Relaxed structures: P-3m1 Cs2PtC2(10-10) on I-42d CuGaS2(101)

2 cells of Cs2PtC2(10-10) on 2 of CuGaS2(101), with [0001] along [010]; the film is strained by +4.0% and +2.1% in the plane and −2.8% along its normal. The learned potential PET-MAD placed the film on the substrate, for up to three pairs of terminations. DFT then relaxed up to 6 Å on each side of the interface, with the rest of the substrate held and the rest of the film rigid, and the same atoms of each slab alone.

The interface (20 C, 20 Cs, 20 Cu, 20 Ga, 10 Pt and 40 S atoms), relaxed in r2SCAN+rVV10:
130
Lattice="5.3055 0 0 0 11.7306 0 0 0 60.48" pbc="T T F"
S 3.98 5.031 7.037
S 1.327 10.896 7.037
S 1.266 2.735 8.024
S 3.919 8.601 8.024
Ga 2.272 0.771 8.162
Ga 4.925 6.636 8.162
Ga 2.645 4.394 8.716
Ga 5.298 10.259 8.716
S 4.054 0.371 9.445
S 1.401 6.236 9.445
Cu 0.099 2.175 9.905
Cu 2.752 8.04 9.905
S 3.967 3.873 10.547
S 1.314 9.738 10.547
Cu 5.272 5.646 11.128
Cu 2.62 11.511 11.128
S 1.327 1.569 11.74
S 3.98 7.435 11.74
Ga 2.653 3.332 12.329
Ga 0 9.197 12.329
S 1.324 5.098 12.92
S 3.977 10.964 12.92
Ga 0 0.999 13.512
Ga 2.653 6.865 13.512
S 3.979 2.767 14.105
S 1.326 8.632 14.105
Cu 0 4.532 14.695
Cu 2.653 10.397 14.695
S 1.329 0.433 15.286
S 3.982 6.298 15.286
Cu 2.653 2.199 15.878
Cu 0 8.065 15.878
S 1.326 3.964 16.467
S 3.979 9.83 16.467
Ga 2.653 5.732 17.061
Ga 0 11.597 17.061
S 3.977 1.633 17.652
S 1.324 7.498 17.652
Ga 0 3.399 18.244
Ga 2.653 9.264 18.244
S 3.979 5.166 18.837
S 1.326 11.032 18.837
Cu 2.653 1.066 19.427
Cu 0 6.931 19.427
S 1.329 2.832 20.018
S 3.982 8.698 20.018
Cu 2.653 4.599 20.61
Cu 0 10.464 20.61
S 3.979 0.499 21.199
S 1.326 6.364 21.199
Ga 0 2.266 21.793
Ga 2.653 8.131 21.793
S 3.977 4.032 22.384
S 1.324 9.898 22.384
Ga 0 5.798 22.975
Ga 2.653 11.664 22.975
S 1.326 1.701 23.569
S 3.979 7.566 23.569
Cu 2.653 3.466 24.158
Cu 0 9.331 24.158
S 1.353 5.245 24.735
S 3.962 11.075 24.773
Cu 5.295 1.102 25.332
Cu 2.662 7.02 25.378
S 3.993 2.897 25.893
S 1.306 8.773 25.938
Ga 0.004 4.663 26.48
Ga 2.674 10.463 26.59
S 1.341 0.548 27.078
S 4.067 6.468 27.098
Ga 2.725 2.282 27.702
Ga 0.124 8.225 27.838
S 1.399 4.115 28.249
Cu 4.878 0.271 28.362
Cu 2.339 6.159 28.398
S 3.951 9.921 28.45
Cu 5.276 2.931 29.302
S 1.279 7.627 29.629
S 3.632 1.65 29.652
Cu 2.958 8.946 30.318
Cs 4.368 5.618 31.238
Cs 0.869 11.691 31.346
Pt 3.73 8.814 32.708
C 0.438 8.79 32.759
C 1.716 8.803 32.761
C 0.602 2.843 32.976
C 1.877 2.837 32.986
Pt 3.891 2.83 33.005
Cs 2.125 5.756 34.399
Cs 2.702 11.728 34.518
Cs 0.089 2.864 36.127
Cs 0.067 8.757 36.06
C 0.722 5.811 37.642
C 0.722 11.676 37.642
C 2 5.811 37.661
Pt 4.014 5.81 37.652
C 2 11.676 37.661
Pt 4.014 11.675 37.652
Cs 2.572 2.878 39.208
Cs 2.572 8.743 39.208
Cs 0.158 5.81 40.838
Cs 0.158 11.675 40.838
C 0.722 2.878 42.386
C 2 2.878 42.405
Pt 4.014 2.877 42.396
C 0.722 8.743 42.386
C 2 8.743 42.405
Pt 4.014 8.742 42.396
Cs 2.572 5.81 43.952
Cs 2.572 11.676 43.952
Cs 0.158 2.877 45.582
Cs 0.158 8.743 45.582
C 0.722 5.811 47.13
C 2 5.811 47.149
Pt 4.014 5.81 47.14
C 0.722 11.676 47.13
C 2 11.676 47.149
Pt 4.014 11.675 47.14
Cs 2.572 2.878 48.696
Cs 2.572 8.743 48.696
Cs 0.239 5.811 50.266
Cs 0.239 11.676 50.266
C 1.163 2.883 51.872
C 2.438 2.887 51.867
Pt 4.454 2.881 51.863
C 1.163 8.748 51.872
Pt 4.454 8.747 51.863
C 2.438 8.752 51.867
Cs 2.634 5.829 53.359
Cs 2.634 11.694 53.359

The strained slab of P-3m1 Cs2PtC2(10-10) alone (20 C, 20 Cs and 10 Pt atoms), relaxed in r2SCAN+rVV10:
50
Lattice="5.3055 0 0 0 11.7306 0 0 0 35.84" pbc="T T F"
Cs 5.241 5.785 6.996
Cs 5.244 11.649 6.995
C 0.202 2.85 8.405
C 1.48 2.85 8.404
Pt 3.494 2.852 8.414
C 0.203 8.716 8.404
C 1.481 8.716 8.403
Pt 3.495 8.717 8.412
Cs 2.395 5.785 10.033
Cs 2.395 11.651 10.033
Cs 0.034 2.859 11.601
Cs 0.033 8.725 11.6
C 0.725 5.795 13.159
C 2.003 5.795 13.178
Pt 4.017 5.795 13.168
C 0.725 11.661 13.159
C 2.003 11.661 13.178
Pt 4.017 11.66 13.168
Cs 2.575 2.862 14.725
Cs 2.575 8.728 14.725
Cs 0.161 5.795 16.355
Cs 0.161 11.66 16.355
C 0.725 2.863 17.903
C 2.003 2.863 17.922
Pt 4.017 2.862 17.912
C 0.725 8.728 17.903
C 2.003 8.728 17.922
Pt 4.017 8.727 17.912
Cs 2.575 5.795 19.469
Cs 2.575 11.66 19.469
Cs 0.161 2.862 21.099
Cs 0.161 8.727 21.099
C 0.725 5.795 22.647
C 0.725 11.661 22.647
C 2.003 5.795 22.666
Pt 4.017 5.795 22.656
C 2.003 11.661 22.666
Pt 4.017 11.66 22.656
Cs 2.575 2.862 24.213
Cs 2.575 8.728 24.213
Cs 0.242 5.795 25.782
Cs 0.242 11.661 25.782
C 1.165 2.868 27.388
C 2.441 2.872 27.383
Pt 4.457 2.866 27.38
C 1.165 8.733 27.388
C 2.441 8.737 27.383
Pt 4.457 8.732 27.38
Cs 2.637 5.814 28.875
Cs 2.637 11.679 28.875

The interface (20 C, 20 Cs, 20 Cu, 20 Ga, 10 Pt and 40 S atoms), relaxed in r2SCAN+rVV10:
130
Lattice="5.3055 0 0 0 11.7306 0 0 0 60.48" pbc="T T F"
S 3.659 1.563 6.694
S 1.006 7.428 6.694
Cu 5.232 0.267 7.248
Cu 2.58 6.132 7.248
Cu 5.001 2.854 7.9
Cu 2.348 8.719 7.9
S 4.074 4.95 8.2
S 1.421 10.816 8.2
Ga 2.738 0.956 8.651
Ga 0.085 6.821 8.651
S 1.361 2.685 9.357
S 4.013 8.55 9.357
Ga 2.645 4.486 9.946
Ga 5.298 10.351 9.946
S 3.971 0.38 10.53
S 1.318 6.245 10.53
Cu 0.001 2.138 11.107
Cu 2.654 8.004 11.107
S 3.982 3.899 11.707
S 1.329 9.764 11.707
Cu 0 5.665 12.298
Cu 2.653 11.53 12.298
S 1.326 1.565 12.888
S 3.979 7.43 12.888
Ga 2.653 3.332 13.481
Ga 0 9.197 13.481
S 1.324 5.098 14.073
S 3.977 10.964 14.073
Ga 0 0.999 14.664
Ga 2.653 6.865 14.664
S 3.979 2.767 15.258
S 1.326 8.632 15.258
Cu 0 4.532 15.847
Cu 2.653 10.397 15.847
S 1.329 0.433 16.439
S 3.982 6.298 16.439
Cu 2.653 2.199 17.03
Cu 0 8.065 17.03
S 1.326 3.964 17.62
S 3.979 9.83 17.62
Ga 2.653 5.732 18.213
Ga 0 11.597 18.213
S 3.977 1.633 18.805
S 1.324 7.498 18.805
Ga 0 3.399 19.396
Ga 2.653 9.264 19.396
S 3.979 5.166 19.99
S 1.326 11.032 19.99
Cu 2.653 1.066 20.579
Cu 0 6.931 20.579
S 1.329 2.832 21.171
S 3.982 8.698 21.171
Cu 2.653 4.599 21.762
Cu 0 10.464 21.762
S 3.979 0.499 22.351
S 1.326 6.364 22.351
Ga 0 2.266 22.945
Ga 2.653 8.131 22.945
S 3.977 4.032 23.537
S 1.324 9.898 23.537
Ga 0.032 5.781 24.14
Ga 2.668 11.655 24.131
S 1.356 1.715 24.702
S 4.001 7.541 24.705
Cu 2.64 3.511 25.348
Cu 5.298 9.313 25.409
S 3.978 11.123 25.914
S 1.355 5.307 25.955
Cu 0.075 1.087 26.488
Cu 2.875 7.029 26.657
S 4.115 2.92 26.981
S 1.461 8.764 27.073
Ga 0.028 4.756 27.773
Ga 2.684 10.601 27.788
Ga 4.679 8.441 27.966
Ga 2.32 2.539 28.208
S 1.299 0.575 28.343
S 3.977 6.343 28.571
S 1.339 4.035 29.453
S 3.984 9.944 29.481
Cs 1.405 7.25 31.414
Cs 0.616 1.231 31.75
C 1.356 4.264 33.247
C 2.638 4.258 33.247
Pt 4.649 4.261 33.255
C 1.383 10.07 33.312
C 2.662 10.078 33.314
Pt 4.673 10.07 33.321
Cs 3.246 1.311 34.84
Cs 3.422 7.164 34.826
Cs 0.965 4.264 36.459
Cs 0.964 10.097 36.492
C 1.602 1.316 38.024
C 2.88 1.317 38.042
Pt 4.893 1.316 38.033
C 1.602 7.182 38.024
C 2.88 7.182 38.042
Pt 4.893 7.181 38.033
Cs 3.452 4.249 39.59
Cs 3.452 10.114 39.59
Cs 1.038 1.316 41.22
Cs 1.038 7.181 41.22
C 1.602 4.249 42.768
C 2.88 4.249 42.786
Pt 4.893 4.248 42.777
C 1.602 10.114 42.768
C 2.88 10.115 42.786
Pt 4.893 10.114 42.777
Cs 3.452 1.316 44.334
Cs 3.452 7.181 44.334
Cs 1.038 4.248 45.964
Cs 1.038 10.114 45.964
C 1.602 1.316 47.512
C 2.88 1.317 47.53
Pt 4.893 1.316 47.521
C 1.602 7.182 47.512
C 2.88 7.182 47.53
Pt 4.893 7.181 47.521
Cs 3.452 4.249 49.078
Cs 3.452 10.114 49.078
Cs 1.119 1.316 50.647
Cs 1.119 7.182 50.647
Pt 0.028 4.253 52.245
C 3.318 4.258 52.248
Pt 0.028 10.118 52.245
C 3.318 10.123 52.248
C 2.042 4.254 52.253
C 2.042 10.119 52.253
Cs 3.513 1.335 53.74
Cs 3.513 7.2 53.74
